Relaxed structures from a DFT study of these cases:
- an O vacancy with added NH near the interface of amorphous HfO2 on amorphous In2O3
- an O vacancy near the interface of amorphous HfO2 on amorphous In2O3

They can include metastable forms and reference structures, such as a clean host or a free molecule. Learned potentials proposed many of the starting structures, and made any amorphous part.

A periodic cell (HHf40In52NO157), relaxed in r2SCAN:
251
Lattice="11 0 0 0 11 0 0 0 26.2338" pbc="T T T"
O 10.885 9.495 0.013
Hf 7.719 8.146 0.212
Hf 5.582 5.488 0.333
O 9.528 7.149 0.261
O 5.844 9.472 0.256
O 0.001 4.582 0.408
O 3.897 6.461 0.531
In 9.843 0.24 0.626
O 1.071 0.837 0.569
In 1.813 5.708 0.573
O 7.738 0.874 0.743
O 2.728 3.687 0.994
O 2.8 9.678 1.115
In 5.735 0.347 1.39
In 0.77 2.921 1.421
In 4.328 8.298 1.427
O 3.786 1.276 1.593
O 6.507 7.194 1.65
O 8.668 9.333 1.671
O 9.909 1.992 1.883
In 10.721 8.321 1.899
In 7.932 2.868 2.047
O 5.583 4.608 2.109
O 1.512 7.251 2.081
In 2.127 0.152 2.449
O 6.101 2.02 2.641
In 4.187 3.07 2.702
O 1.022 4.755 2.899
O 8.264 4.724 3.034
O 0.198 10.185 3.06
O 5.621 10.152 3.213
O 1.381 1.954 3.288
In 7.48 9.158 3.332
O 4.255 7.49 3.398
In 6.506 5.926 3.459
In 10.163 5.328 3.638
In 2.357 6.43 3.791
O 10.039 7.45 3.751
In 10.29 1.413 3.901
O 8.247 1.977 4.088
O 3.502 4.502 4.185
O 7.17 7.558 4.512
O 2.677 10.547 4.493
In 6.337 0.934 4.566
O 4.348 1.983 4.648
O 10.425 3.401 4.739
In 1.567 3.603 4.673
In 4.231 9.033 4.852
O 7.886 10.414 4.933
In 0.791 9.575 5.029
O 2.238 8.034 5.282
O 6.428 4.983 5.417
In 8.308 3.557 5.514
O 1.254 5.578 5.572
O 10.712 0.456 5.679
O 9.244 5.468 5.703
In 8.969 7.499 5.659
In 4.804 3.692 5.817
In 3.197 0.853 6.127
O 6.69 2.361 6.229
O 5.09 10.662 6.156
O 1.832 2.543 6.442
O 10.366 8.887 6.466
O 4.625 7.882 6.63
In 8.988 10.545 6.649
In 2.629 6.715 6.989
In 10.753 4.925 7.08
O 4.193 5.169 7.237
In 6.031 6.304 7.151
O 7.592 7.854 7.194
O 9.615 3.061 7.391
In 0.321 1.568 7.517
O 4.207 2.308 7.47
O 1.867 10.878 7.586
In 5.992 1.333 7.88
In 5.726 9.286 7.873
O 1.604 5.03 8.129
O 7.391 10.732 8.059
O 10.135 6.527 8.301
O 10.112 0.087 8.386
In 2.98 3.598 8.545
O 7.317 5.094 8.606
O 1.737 7.707 8.582
In 0.356 9.235 8.562
O 4.675 10.897 8.987
In 8.292 7.133 9.086
O 5.942 7.577 9.095
In 8.687 3.415 9.32
O 1.5 2.158 9.355
In 2.628 0.324 9.575
O 6.607 2.318 9.639
In 0.752 6.073 9.722
O 9.557 8.85 9.7
O 10.47 4.324 9.804
In 8.602 10.763 9.976
O 4.071 4.154 10.185
In 6.059 4.444 10.184
O 1.312 9.978 10.429
O 9.258 1.753 10.631
In 5.532 0.694 10.843
O 6.676 9.932 10.783
In 0.375 2.935 11.061
In 5.687 7.972 11.146
O 7.945 7.267 11.176
O 3.571 1.075 11.323
O 7.849 4.202 11.346
O 3.584 7.439 11.261
O 1.711 4.806 11.445
O 0.472 7.192 11.443
O 5.756 5.872 11.726
In 9.692 8.285 11.818
In 3.682 5.416 11.949
In 2.012 8.633 11.853
O 8.998 10.293 12.08
H 9.465 4.178 12.341
In 8.105 2.412 12.394
O 6.569 1.063 12.555
O 0.987 1.612 12.737
N 10.294 3.782 12.773
In 7.671 5.881 12.759
In 3.068 2.209 13.018
In 0.326 5.591 12.959
O 4.445 3.703 13.115
O 5.836 8.613 13.183
In 10.513 0.044 13.274
O 0.208 9.091 13.291
In 7.193 10.182 13.286
O 9.509 6.848 13.426
O 3.125 9.117 13.545
O 9.252 1.591 13.98
O 7.17 3.439 14.131
O 1.621 3.967 14.225
O 3.999 6.096 14.168
O 3.658 1.031 14.612
Hf 0.12 2.709 14.583
O 6.763 5.979 14.603
Hf 4.499 8.113 14.722
O 8.713 9.289 14.708
Hf 5.398 4.319 14.809
O 0.817 6.494 14.765
In 2.232 10.467 14.825
O 0.488 0.592 15.123
Hf 10.435 8.062 15.131
O 6.904 0.37 15.167
Hf 2.448 5.523 15.535
Hf 7.944 2.234 15.614
O 9.671 3.666 15.639
O 1.198 8.875 15.724
O 6.15 8.422 15.837
O 3.605 3.871 15.94
O 3.854 9.781 16.084
Hf 4.929 0.64 16.201
O 5.908 2.629 16.265
O 9.248 6.565 16.28
O 3.34 7.212 16.334
Hf 7.154 6.857 16.451
Hf 8.089 10.109 16.506
O 9.146 0.865 16.587
O 0.891 2.491 16.595
O 5.697 5.383 16.714
O 10.055 9.409 16.904
Hf 9.402 4.768 17.289
Hf 0.097 0.799 17.387
O 1.751 5.085 17.378
Hf 2.272 8.558 17.383
O 8.044 3.261 17.472
O 6.244 10.728 17.487
O 3.67 1.195 17.634
Hf 2.574 3.146 17.653
O 7.839 8.393 17.759
O 1.527 10.451 17.873
Hf 6.244 4.013 18.005
O 0.667 7.514 18.136
O 7.657 5.64 18.247
O 4.404 3.468 18.561
O 10.615 4.476 18.79
Hf 9.925 8.637 18.808
O 8.483 10.402 18.817
O 1.503 1.701 18.948
O 10.089 1.574 19.038
Hf 6.575 9.685 19.129
O 3.17 9.063 19.202
Hf 2.928 0.174 19.374
Hf 1.216 5.849 19.373
O 5.842 7.848 19.369
O 2.135 3.914 19.643
O 3.156 6.287 19.581
O 9.069 7.204 19.901
O 4.967 10.727 19.918
Hf 0.244 2.947 20.133
O 6.144 4.48 20.089
Hf 7.154 6.413 20.216
O 10.507 9.907 20.247
Hf 8.951 0.609 20.427
Hf 4.098 3.682 20.53
Hf 4.036 7.691 20.512
O 7.212 1.803 20.593
O 0.522 7.427 20.659
O 3.675 1.716 20.784
O 7.195 10.244 21.06
O 0.293 4.921 21.19
O 1.934 10.764 21.21
O 9.589 2.496 21.342
O 8.439 5.14 21.29
Hf 5.633 0.782 21.539
O 5.49 6.667 21.512
Hf 0.858 9.108 21.731
Hf 7.458 3.494 21.83
Hf 9.911 6.537 21.838
O 1.098 2.477 21.994
O 3.204 4.729 21.989
O 7.812 7.599 21.993
O 2.797 8.073 22.05
O 5.381 2.857 22.152
O 9.337 0.126 22.373
O 10.024 8.53 22.64
O 4.266 10.931 22.732
Hf 2.479 1.069 22.824
Hf 8.058 9.562 22.883
Hf 1.326 4.45 23.026
O 6.472 4.786 23.199
O 0.655 6.462 23.219
Hf 10.24 1.791 23.285
Hf 6.503 6.804 23.38
O 6.795 0.322 23.516
O 8.216 2.772 23.511
Hf 4.451 4.402 23.62
O 6.173 8.834 23.64
O 0.822 0.601 23.822
O 3.005 2.824 23.819
O 1.168 9.041 23.82
O 9.213 6.285 23.893
O 10.759 3.66 24.007
O 4.577 6.438 23.973
Hf 2.639 7.314 24.009
O 2.509 5.232 24.513
Hf 5.042 10.306 24.536
Hf 10.485 7.874 24.683
O 8.594 9.017 24.801
O 3.149 0.43 24.869
O 3.539 8.915 24.912
O 9.371 1.121 25.02
Hf 7.446 1.772 25.105
In 9.41 4.76 25.336
O 6.902 6.556 25.424
O 4.992 3.886 25.513
O 5.497 1.131 25.584
O 1.294 7.382 25.61
Hf 1.796 10.086 25.562
In 3.552 2.244 25.879
O 7.85 3.598 26.188

A periodic cell (HHf40In52NO157), relaxed in r2SCAN:
251
Lattice="11 0 0 0 11 0 0 0 26.2338" pbc="T T T"
O 10.883 9.493 0.005
Hf 7.72 8.138 0.207
Hf 5.56 5.498 0.313
O 9.526 7.154 0.265
O 5.836 9.473 0.252
O 10.978 4.577 0.402
O 3.873 6.463 0.525
In 9.834 0.232 0.632
O 1.062 0.841 0.558
In 1.795 5.699 0.581
O 7.731 0.867 0.74
O 2.715 3.683 0.986
O 2.786 9.686 1.106
In 5.726 0.351 1.382
In 0.756 2.912 1.4
In 4.31 8.303 1.407
O 3.779 1.28 1.587
O 6.485 7.198 1.63
O 8.662 9.343 1.66
O 9.897 1.991 1.883
In 10.722 8.332 1.89
In 7.923 2.877 2.031
O 5.574 4.617 2.089
O 1.509 7.259 2.073
In 2.117 0.159 2.44
O 6.098 2.027 2.628
In 4.186 3.08 2.686
O 1.009 4.763 2.879
O 8.249 4.742 2.999
O 0.193 10.193 3.054
O 5.615 10.176 3.217
O 1.362 1.962 3.278
In 7.477 9.192 3.322
In 6.49 5.946 3.436
O 4.252 7.509 3.385
In 10.144 5.342 3.591
O 10.028 7.462 3.729
In 2.358 6.451 3.778
In 10.278 1.44 3.908
O 8.241 2.016 4.085
O 3.498 4.522 4.161
O 7.151 7.584 4.486
O 2.673 10.569 4.486
In 6.333 0.96 4.559
O 4.342 2.007 4.636
In 1.573 3.614 4.643
O 10.426 3.433 4.759
In 4.227 9.056 4.836
O 7.892 10.444 4.924
In 0.786 9.597 5.025
O 2.234 8.057 5.268
O 6.409 5.013 5.398
In 8.288 3.592 5.511
O 1.276 5.598 5.548
O 9.22 5.501 5.649
In 8.95 7.53 5.628
O 10.701 0.473 5.679
In 4.79 3.721 5.805
In 3.194 0.875 6.121
O 6.682 2.391 6.214
O 5.09 10.691 6.15
O 1.825 2.559 6.418
O 10.361 8.895 6.458
O 4.612 7.917 6.62
In 8.981 10.548 6.657
In 10.757 4.949 6.979
In 2.62 6.735 6.975
In 6.016 6.345 7.129
O 4.171 5.202 7.223
O 7.582 7.9 7.167
O 9.629 3.126 7.424
In 0.315 1.598 7.51
O 4.202 2.34 7.452
O 1.873 10.896 7.583
In 5.997 1.371 7.873
In 5.71 9.338 7.862
O 1.554 5.013 8.116
O 7.394 10.764 8.07
O 10.068 6.433 8.301
O 10.113 0.118 8.378
In 2.961 3.614 8.529
O 1.679 7.693 8.547
O 7.273 5.151 8.569
In 0.38 9.29 8.556
O 4.692 10.957 8.999
In 8.267 7.18 9.063
O 5.935 7.649 9.086
O 1.494 2.166 9.335
In 8.696 3.528 9.337
In 2.655 0.354 9.584
O 6.607 2.376 9.601
In 0.702 6.065 9.692
O 9.563 8.875 9.661
O 10.448 4.369 10.037
In 8.618 10.821 9.982
O 4.029 4.193 10.172
In 6.016 4.487 10.151
O 1.357 9.977 10.401
O 9.322 1.826 10.6
O 6.643 10.016 10.841
In 5.55 0.836 10.862
In 0.352 2.854 11.068
O 7.931 7.324 11.149
In 5.652 8.015 11.136
O 3.55 7.433 11.224
O 3.569 1.142 11.34
O 7.788 4.261 11.278
O 0.462 7.172 11.416
O 1.683 4.721 11.529
O 5.728 5.921 11.699
In 9.699 8.308 11.78
In 1.997 8.627 11.848
In 3.661 5.425 11.96
O 9.018 10.31 12.039
In 8.274 2.571 12.407
O 6.706 1.207 12.499
In 7.668 5.905 12.695
O 0.919 1.703 12.752
In 0.243 5.565 12.893
In 3.019 2.278 13.046
O 4.481 3.706 13.107
N 10.059 3.857 13.069
O 5.844 8.642 13.171
In 7.151 10.261 13.178
O 0.249 9.055 13.275
O 9.482 6.902 13.413
O 3.153 9.067 13.532
In 10.295 10.869 13.575
H 9.398 4.216 13.764
O 9.249 1.579 14.049
O 7.218 3.455 14.208
O 1.673 3.911 14.244
O 3.987 6.096 14.153
O 3.646 1.018 14.592
Hf 0.171 2.662 14.608
O 6.736 5.998 14.556
O 8.817 9.411 14.623
O 0.8 6.423 14.732
Hf 4.541 8.098 14.712
Hf 5.426 4.304 14.799
In 2.251 10.422 14.787
O 6.888 0.336 15.142
Hf 10.456 7.985 15.119
O 0.527 0.55 15.159
Hf 2.457 5.501 15.518
Hf 7.946 2.183 15.65
O 9.701 3.578 15.743
O 1.209 8.832 15.708
O 6.246 8.434 15.792
O 3.628 3.863 15.951
O 3.877 9.749 16.062
Hf 4.926 0.624 16.184
O 5.905 2.589 16.278
O 9.227 6.497 16.252
O 3.368 7.189 16.334
Hf 7.162 6.815 16.438
Hf 8.068 10.04 16.478
O 9.153 0.781 16.6
O 0.928 2.458 16.618
O 5.718 5.352 16.698
O 10.012 9.264 16.864
Hf 9.388 4.721 17.327
Hf 0.114 0.792 17.408
O 1.764 5.066 17.374
Hf 2.28 8.527 17.372
O 8.034 3.205 17.526
O 6.249 10.709 17.476
O 3.66 1.156 17.626
Hf 2.593 3.134 17.653
O 7.813 8.345 17.77
O 1.502 10.409 17.883
Hf 6.241 3.98 18.008
O 0.682 7.481 18.13
O 7.647 5.61 18.254
O 4.416 3.414 18.575
O 10.629 4.451 18.803
Hf 9.925 8.603 18.804
O 8.498 10.356 18.807
O 10.089 1.56 19.04
O 1.509 1.672 18.965
Hf 6.578 9.663 19.119
O 3.175 9.037 19.195
Hf 2.932 0.147 19.372
Hf 1.229 5.825 19.369
O 5.837 7.832 19.384
O 2.145 3.891 19.643
O 3.169 6.26 19.584
O 9.078 7.168 19.895
O 4.97 10.709 19.912
Hf 0.253 2.923 20.141
O 6.141 4.46 20.093
Hf 7.151 6.392 20.215
O 10.511 9.883 20.242
Hf 8.956 0.58 20.42
Hf 4.102 3.657 20.538
Hf 4.036 7.67 20.517
O 7.218 1.78 20.592
O 0.527 7.403 20.653
O 3.675 1.689 20.793
O 7.2 10.224 21.05
O 0.3 4.898 21.195
O 1.939 10.737 21.212
O 9.595 2.47 21.343
O 8.44 5.118 21.289
Hf 5.636 0.759 21.534
O 5.489 6.641 21.52
Hf 0.858 9.084 21.726
Hf 7.462 3.47 21.827
Hf 9.916 6.512 21.834
O 1.102 2.453 21.998
O 3.207 4.713 21.991
O 7.813 7.581 21.982
O 2.797 8.048 22.057
O 5.386 2.833 22.153
O 9.342 0.102 22.367
O 10.024 8.507 22.634
O 4.269 10.905 22.726
Hf 2.488 1.048 22.818
Hf 8.059 9.541 22.875
Hf 1.331 4.431 23.028
O 6.476 4.763 23.201
O 0.651 6.44 23.221
Hf 10.245 1.765 23.283
Hf 6.514 6.783 23.378
O 6.797 0.302 23.508
O 8.225 2.755 23.508
Hf 4.456 4.386 23.62
O 6.174 8.813 23.638
O 0.829 0.577 23.824
O 3.005 2.809 23.815
O 1.165 9.02 23.818
O 9.204 6.267 23.888
O 10.765 3.634 24.008
O 4.589 6.418 23.995
Hf 2.64 7.296 24.017
O 2.511 5.217 24.512
Hf 5.043 10.289 24.533
Hf 10.482 7.856 24.68
O 8.592 9.001 24.792
O 3.154 0.42 24.861
O 3.535 8.903 24.916
O 9.371 1.096 25.015
Hf 7.446 1.751 25.096
In 9.4 4.73 25.311
O 6.911 6.541 25.421
O 4.986 3.876 25.515
Hf 1.786 10.087 25.545
O 5.495 1.122 25.572
O 1.284 7.363 25.607
In 3.546 2.237 25.872
O 7.85 3.575 26.171

A periodic cell (HHf40In52NO157, charge +2), relaxed in r2SCAN:
251
Lattice="11 0 0 0 11 0 0 0 26.2338" pbc="T T T"
Hf 7.727 8.123 0.215
Hf 5.694 5.417 0.335
O 9.544 7.152 0.27
O 5.82 9.432 0.292
O 10.973 4.589 0.462
In 1.851 5.663 0.511
O 3.973 6.369 0.486
In 9.815 0.224 0.641
O 1.05 0.844 0.566
O 7.715 0.892 0.746
O 2.71 3.669 0.995
O 2.762 9.696 1.095
In 4.213 8.246 1.301
In 5.713 0.32 1.398
In 0.755 2.896 1.4
O 3.774 1.27 1.595
O 6.611 7.082 1.612
O 8.682 9.367 1.64
In 10.784 8.303 1.849
O 9.898 1.988 1.899
In 7.908 2.846 2.035
O 1.607 7.238 2.021
O 5.594 4.568 2.128
In 2.115 0.156 2.442
O 6.092 1.992 2.648
In 4.19 3.054 2.702
O 1.024 4.777 2.942
O 0.226 10.147 3.046
O 8.192 4.663 3.182
O 1.363 1.958 3.294
O 4.331 7.45 3.323
In 7.523 9.209 3.306
O 5.644 10.174 3.264
In 6.35 6.012 3.456
In 10.137 5.336 3.565
In 2.391 6.406 3.749
O 10.051 7.444 3.688
In 10.292 1.435 3.927
O 8.252 1.944 4.074
O 3.509 4.51 4.181
O 7.142 7.615 4.481
O 2.712 10.538 4.482
In 6.356 0.941 4.569
O 4.358 2.004 4.655
In 1.572 3.6 4.669
O 10.412 3.438 4.785
In 4.282 9.037 4.766
In 0.817 9.548 5.001
O 7.923 10.399 4.958
O 2.282 8.015 5.207
In 8.216 3.685 5.298
O 6.351 5.069 5.412
O 1.339 5.566 5.64
In 8.943 7.545 5.576
O 10.758 0.432 5.674
O 9.232 5.523 5.693
In 4.781 3.72 5.826
In 3.223 0.854 6.102
O 6.719 2.457 6.201
O 5.15 10.718 6.158
O 1.862 2.533 6.433
O 10.4 8.834 6.456
O 4.64 7.921 6.575
In 9.041 10.521 6.654
In 10.774 4.931 6.977
In 2.65 6.743 6.952
In 6.026 6.353 7.133
O 7.628 7.868 7.19
O 4.159 5.2 7.291
In 0.37 1.545 7.512
O 4.223 2.328 7.463
O 9.797 3.074 7.5
O 1.929 10.864 7.589
In 6.022 1.354 7.809
In 5.773 9.326 7.806
O 7.44 10.768 8.072
O 1.438 4.856 8.28
O 10.169 0.058 8.379
In 2.986 3.599 8.534
O 10.04 6.17 8.518
O 1.639 7.617 8.515
O 7.299 5.115 8.605
In 0.412 9.268 8.566
O 4.761 10.931 8.969
In 8.29 7.144 9.09
O 5.919 7.63 9.058
In 8.627 3.346 9.167
O 1.522 2.101 9.386
O 6.581 2.462 9.544
In 2.725 0.261 9.558
O 9.595 8.822 9.678
In 0.746 6.068 9.79
In 8.644 10.756 9.972
In 5.945 4.586 10.105
O 4.006 4.108 10.239
O 1.385 9.945 10.407
O 9.176 1.77 10.489
O 9.877 4.573 10.619
In 5.633 0.857 10.784
O 6.63 9.997 10.875
In 0.618 2.759 11.134
H 8.468 4.741 11.079
In 5.541 8.067 11.082
O 7.898 7.342 11.156
O 3.462 7.45 11.172
O 3.65 1.04 11.296
O 1.63 4.757 11.432
O 7.59 4.433 11.484
O 0.438 7.15 11.515
O 5.615 5.995 11.668
In 9.683 8.285 11.818
In 1.958 8.628 11.926
N 10.074 3.888 12.004
In 3.59 5.435 11.974
O 9.014 10.307 12.065
In 8.27 2.609 12.366
O 6.713 1.24 12.481
O 1.114 1.676 12.904
In 7.432 6.205 12.855
In 3.209 2.115 13.007
In 0.12 5.499 12.981
O 4.434 3.716 13.135
O 5.925 8.526 13.168
In 7.111 10.257 13.159
O 0.237 9.072 13.322
O 9.406 6.877 13.456
O 3.212 9.056 13.556
In 10.243 10.866 13.647
O 9.401 1.756 13.957
O 3.878 6.097 14.117
O 7.191 3.523 14.189
O 1.407 4.071 14.224
O 3.705 0.949 14.612
O 6.513 6.091 14.666
O 0.732 6.484 14.742
Hf 4.57 8.053 14.744
O 8.833 9.435 14.657
Hf 0.247 2.581 14.758
In 2.268 10.388 14.821
Hf 5.364 4.293 14.857
O 6.925 0.374 15.112
O 0.529 0.482 15.22
Hf 10.454 8.031 15.178
Hf 2.385 5.532 15.519
Hf 7.944 2.246 15.584
O 9.755 3.701 15.586
O 1.231 8.817 15.75
O 6.259 8.492 15.831
O 3.532 3.852 15.897
O 3.882 9.726 16.113
Hf 4.939 0.607 16.231
O 5.899 2.601 16.27
O 9.165 6.564 16.256
O 3.388 7.163 16.338
O 9.173 0.856 16.526
Hf 8.082 10.1 16.506
O 0.925 2.401 16.649
Hf 7.117 6.862 16.555
O 5.688 5.329 16.782
O 10.06 9.403 16.925
Hf 9.423 4.761 17.259
O 8.078 3.255 17.413
O 1.718 5.053 17.365
Hf 2.318 8.51 17.409
Hf 0.086 0.705 17.469
O 6.285 10.747 17.492
O 3.654 1.173 17.627
Hf 2.591 3.135 17.687
O 7.856 8.391 17.786
O 1.526 10.384 17.93
Hf 6.279 3.965 18.044
O 0.66 7.479 18.1
O 7.679 5.604 18.277
O 4.418 3.435 18.564
O 10.607 4.454 18.778
Hf 9.956 8.62 18.844
O 8.498 10.412 18.812
O 10.072 1.575 19.045
O 1.5 1.673 18.976
Hf 6.592 9.684 19.146
O 3.218 9.063 19.201
O 5.855 7.838 19.345
Hf 2.941 0.158 19.396
Hf 1.202 5.833 19.362
O 3.132 6.311 19.519
O 2.144 3.905 19.641
O 9.055 7.211 19.916
O 4.991 10.742 19.913
Hf 0.238 2.937 20.142
O 6.147 4.456 20.104
Hf 7.158 6.4 20.231
O 10.515 9.926 20.253
Hf 8.948 0.605 20.447
Hf 4.111 3.661 20.542
Hf 4.035 7.671 20.497
O 7.214 1.806 20.601
O 0.495 7.442 20.61
O 3.676 1.703 20.802
O 7.211 10.239 21.066
O 0.293 4.913 21.177
O 1.942 10.751 21.216
O 8.448 5.13 21.293
O 9.591 2.486 21.361
O 5.487 6.656 21.484
Hf 5.642 0.778 21.555
Hf 0.863 9.098 21.728
Hf 7.463 3.493 21.849
Hf 9.915 6.528 21.84
O 1.097 2.468 21.996
O 3.21 4.726 21.976
O 7.809 7.584 22.009
O 2.79 8.073 22.023
O 5.385 2.847 22.168
O 9.339 0.122 22.394
O 10.026 8.521 22.633
O 4.269 10.916 22.734
Hf 2.485 1.066 22.821
Hf 8.069 9.551 22.895
Hf 1.334 4.439 23.014
O 6.462 4.796 23.192
O 0.697 6.469 23.169
Hf 10.243 1.786 23.306
Hf 6.46 6.82 23.368
O 6.798 0.339 23.524
O 8.229 2.805 23.545
Hf 4.449 4.4 23.622
O 6.17 8.85 23.637
O 0.827 0.596 23.838
O 3 2.826 23.809
O 1.171 9.04 23.812
O 9.276 6.266 23.9
O 4.542 6.448 23.917
O 10.787 3.652 24.03
Hf 2.625 7.311 23.986
O 2.506 5.221 24.515
Hf 5.031 10.3 24.54
Hf 10.487 7.867 24.679
O 8.601 9.005 24.799
O 3.152 0.438 24.858
O 3.528 8.904 24.936
O 9.358 1.134 25.041
Hf 7.426 1.77 25.102
In 9.416 4.74 25.335
O 6.913 6.56 25.377
O 5.009 3.852 25.499
Hf 1.77 10.119 25.531
O 5.489 1.104 25.596
O 1.284 7.351 25.595
In 3.556 2.242 25.874
O 7.796 3.658 26.219
O 10.885 9.497 26.23

A periodic cell (HHf40In52NO157, charge +3, net moment 1 μB), relaxed in r2SCAN:
251
Lattice="11 0 0 0 11 0 0 0 26.2338" pbc="T T T"
O 7.801 3.689 -0.002
O 10.887 9.508 0.013
Hf 7.723 8.145 0.229
O 9.541 7.155 0.27
O 5.835 9.447 0.288
Hf 5.705 5.432 0.352
O -0.001 4.597 0.455
In 1.861 5.683 0.528
O 3.984 6.391 0.486
In 9.819 0.242 0.642
O 1.062 0.844 0.578
O 7.721 0.909 0.747
O 2.727 3.686 1.001
O 2.79 9.693 1.117
In 4.258 8.252 1.34
In 5.724 0.329 1.407
In 0.771 2.911 1.415
O 3.782 1.277 1.601
O 6.607 7.102 1.628
O 8.687 9.371 1.655
O 9.909 2.002 1.898
In 10.776 8.312 1.876
O 1.596 7.244 2.037
In 7.918 2.855 2.051
O 5.6 4.574 2.136
In 2.132 0.158 2.461
O 6.101 1.998 2.658
In 4.198 3.057 2.713
O 1.025 4.771 2.94
O 0.233 10.155 3.057
O 8.206 4.663 3.189
O 1.375 1.957 3.3
O 4.335 7.439 3.345
In 7.524 9.186 3.319
O 5.648 10.159 3.256
In 6.377 5.991 3.477
In 10.146 5.337 3.594
O 10.049 7.449 3.716
In 2.393 6.403 3.755
In 10.303 1.43 3.92
O 8.261 1.933 4.08
O 3.515 4.498 4.192
O 7.148 7.599 4.501
O 2.72 10.521 4.483
In 6.361 0.925 4.566
O 4.365 1.979 4.66
In 1.578 3.599 4.676
O 10.423 3.428 4.793
In 4.291 9.015 4.795
In 0.824 9.541 5.008
O 7.912 10.386 4.965
O 2.288 8.008 5.223
In 8.23 3.651 5.33
O 6.365 5.027 5.423
O 1.317 5.567 5.624
In 8.944 7.531 5.611
O 10.749 0.427 5.67
O 9.222 5.507 5.7
In 4.791 3.683 5.833
In 3.222 0.833 6.097
O 6.724 2.413 6.22
O 5.15 10.679 6.17
O 1.876 2.527 6.434
O 10.397 8.845 6.466
O 4.648 7.87 6.595
In 9.031 10.531 6.651
In 2.658 6.708 6.945
In 10.76 4.923 6.985
In 6.023 6.286 7.159
O 7.602 7.84 7.205
O 4.158 5.149 7.284
In 0.36 1.538 7.48
O 4.225 2.276 7.485
O 9.753 3.054 7.472
O 1.896 10.837 7.551
In 6.007 1.277 7.797
In 5.781 9.252 7.83
O 7.439 10.72 8.09
O 1.484 4.879 8.228
O 10.153 0.061 8.387
O 10.118 6.368 8.399
In 2.988 3.568 8.529
O 1.736 7.651 8.534
In 0.38 9.216 8.525
O 7.303 5.051 8.598
O 4.724 10.848 8.956
In 8.291 7.107 9.085
O 5.937 7.548 9.092
In 8.587 3.28 9.166
O 1.5 2.094 9.351
In 2.674 0.245 9.509
O 6.627 2.311 9.574
In 0.797 6.09 9.72
O 9.583 8.808 9.691
In 8.658 10.732 9.971
O 10.256 4.368 10.147
O 4.048 4.072 10.223
In 6.036 4.436 10.167
O 1.353 9.916 10.375
O 9.323 1.77 10.587
In 5.572 0.684 10.763
H 9.596 4.64 10.818
O 6.672 9.895 10.844
In 0.388 2.735 11.015
In 5.645 7.919 11.131
O 7.943 7.237 11.181
O 3.596 0.95 11.278
O 7.881 4.234 11.317
O 3.523 7.355 11.263
O 1.604 4.677 11.477
O 0.46 7.136 11.461
O 5.726 5.824 11.727
In 9.686 8.277 11.802
In 1.984 8.612 11.849
In 3.633 5.348 11.952
O 8.985 10.297 12.071
In 8.159 2.454 12.362
O 6.592 1.133 12.477
N 10.058 3.849 12.718
O 1.008 1.782 12.799
In 7.647 5.852 12.764
In 3.132 2.102 12.92
In 0.307 5.588 12.991
O 4.388 3.671 13.129
O 5.796 8.574 13.165
In 7.091 10.192 13.159
O 0.204 9.046 13.289
O 9.484 6.826 13.431
O 3.087 9.047 13.557
In 10.207 10.819 13.672
O 9.297 1.661 13.982
O 7.173 3.438 14.132
O 3.977 6.06 14.181
O 1.431 4.105 14.284
O 3.653 0.979 14.575
O 6.698 5.969 14.589
O 8.775 9.397 14.65
Hf 0.188 2.631 14.683
Hf 4.482 8.067 14.708
Hf 5.362 4.286 14.815
O 0.842 6.567 14.76
In 2.203 10.429 14.776
O 6.897 0.353 15.118
Hf 10.379 7.931 15.129
O 0.514 0.574 15.17
Hf 7.929 2.224 15.596
O 9.683 3.637 15.616
Hf 2.429 5.524 15.559
O 6.147 8.415 15.804
O 1.018 8.976 15.812
O 3.559 3.843 15.916
O 3.787 9.771 16.095
Hf 4.894 0.634 16.199
O 5.885 2.599 16.244
O 9.173 6.47 16.199
O 3.283 7.24 16.315
Hf 7.107 6.804 16.432
Hf 8.034 10.112 16.487
O 9.19 0.796 16.551
O 0.932 2.497 16.604
O 5.664 5.338 16.722
O 9.893 9.058 16.933
Hf 9.387 4.74 17.289
O 8.039 3.223 17.449
O 1.777 5.08 17.402
Hf 2.283 8.61 17.387
Hf 0.101 0.881 17.495
O 6.255 10.753 17.479
O 3.606 1.15 17.617
Hf 2.603 3.163 17.694
O 7.804 8.395 17.658
Hf 6.258 3.992 18.03
O 0.733 7.488 18.116
O 1.306 10.388 18.054
O 7.66 5.626 18.237
O 4.431 3.409 18.57
O 10.628 4.502 18.771
O 8.551 10.369 18.814
O 1.497 1.74 18.967
Hf 10.127 8.644 18.993
O 10.055 1.649 19.054
O 3.206 9.122 19.148
Hf 6.609 9.726 19.154
O 5.888 7.887 19.315
Hf 2.931 0.2 19.431
Hf 1.251 5.866 19.369
O 3.171 6.355 19.569
O 2.167 3.942 19.656
O 9.031 7.302 19.892
O 4.99 10.731 19.947
O 6.137 4.506 20.086
Hf 0.238 3.003 20.171
Hf 7.153 6.438 20.23
O 10.515 10.019 20.383
Hf 8.956 0.627 20.466
Hf 4.05 7.762 20.494
O 7.218 1.836 20.602
Hf 4.125 3.689 20.552
O 0.45 7.552 20.574
O 3.685 1.724 20.794
O 7.233 10.277 21.067
O 0.306 4.978 21.168
O 1.957 10.788 21.231
O 8.467 5.167 21.257
O 9.596 2.526 21.371
O 5.496 6.743 21.466
Hf 5.658 0.804 21.581
Hf 7.476 3.529 21.844
Hf 0.88 9.156 21.8
Hf 9.904 6.578 21.863
O 1.114 2.524 21.997
O 3.22 4.748 21.982
O 7.828 7.601 22.019
O 2.79 8.123 22.017
O 5.392 2.876 22.164
O 9.301 0.187 22.428
O 10.026 8.566 22.668
O 4.264 10.957 22.747
Hf 2.489 1.111 22.846
Hf 8.072 9.592 22.916
Hf 1.341 4.487 23.02
O 6.46 4.848 23.146
O 0.716 6.529 23.139
Hf 10.24 1.833 23.324
Hf 6.459 6.863 23.379
O 6.788 0.377 23.523
O 8.214 2.847 23.547
Hf 4.455 4.433 23.626
O 6.17 8.891 23.623
O 0.816 0.628 23.815
O 3.013 2.858 23.826
O 9.297 6.293 23.902
O 4.542 6.484 23.898
O 1.184 9.076 23.85
O 10.783 3.708 24.02
Hf 2.632 7.344 23.998
O 2.512 5.256 24.514
Hf 5.03 10.329 24.55
Hf 10.489 7.903 24.706
O 8.594 9.038 24.818
O 3.143 0.464 24.872
O 3.54 8.931 24.939
O 9.362 1.19 25.056
Hf 7.424 1.817 25.118
In 9.425 4.785 25.365
O 6.912 6.583 25.379
O 5.035 3.877 25.491
O 5.493 1.128 25.606
O 1.288 7.362 25.6
Hf 1.791 10.135 25.582
In 3.574 2.266 25.887
